Relaxed structures from a DFT study of gaseous SiCl(OH)3; name: chlorotrihydroxysilane

They can include metastable forms and fragments. An ion may have rearranged or come apart. Learned potentials proposed many of the starting structures.

The cation of SiCl(OH)3 (1 Cl, 3 H, 3 O and 1 Si atoms, charge +1, doublet), relaxed in ωB97X-D3(BJ):
8
pbc="F F F"
Si -0.041 -0.108 0.077
Cl -1.95 -0.214 -0.825
O 0.131 0.985 -1.166
H -0.073 1.929 -1.036
O 0.818 -1.425 -0.045
H 1.026 -1.936 -0.834
O -0.13 0.564 1.503
H 0.219 0.205 2.326

The anion of SiCl(OH)3 (1 Cl, 3 H, 3 O and 1 Si atoms, charge -1, doublet), relaxed in ωB97X-D3(BJ):
8
pbc="F F F"
Si -0.704 -0.28 0.527
Cl 0.443 1.174 -2.564
O 0.054 1.177 0.486
H 0.258 1.434 -0.446
O -0.26 -1.005 1.963
H 0.551 -0.619 2.309
O -0.288 -1.223 -0.749
H -0.055 -0.659 -1.526
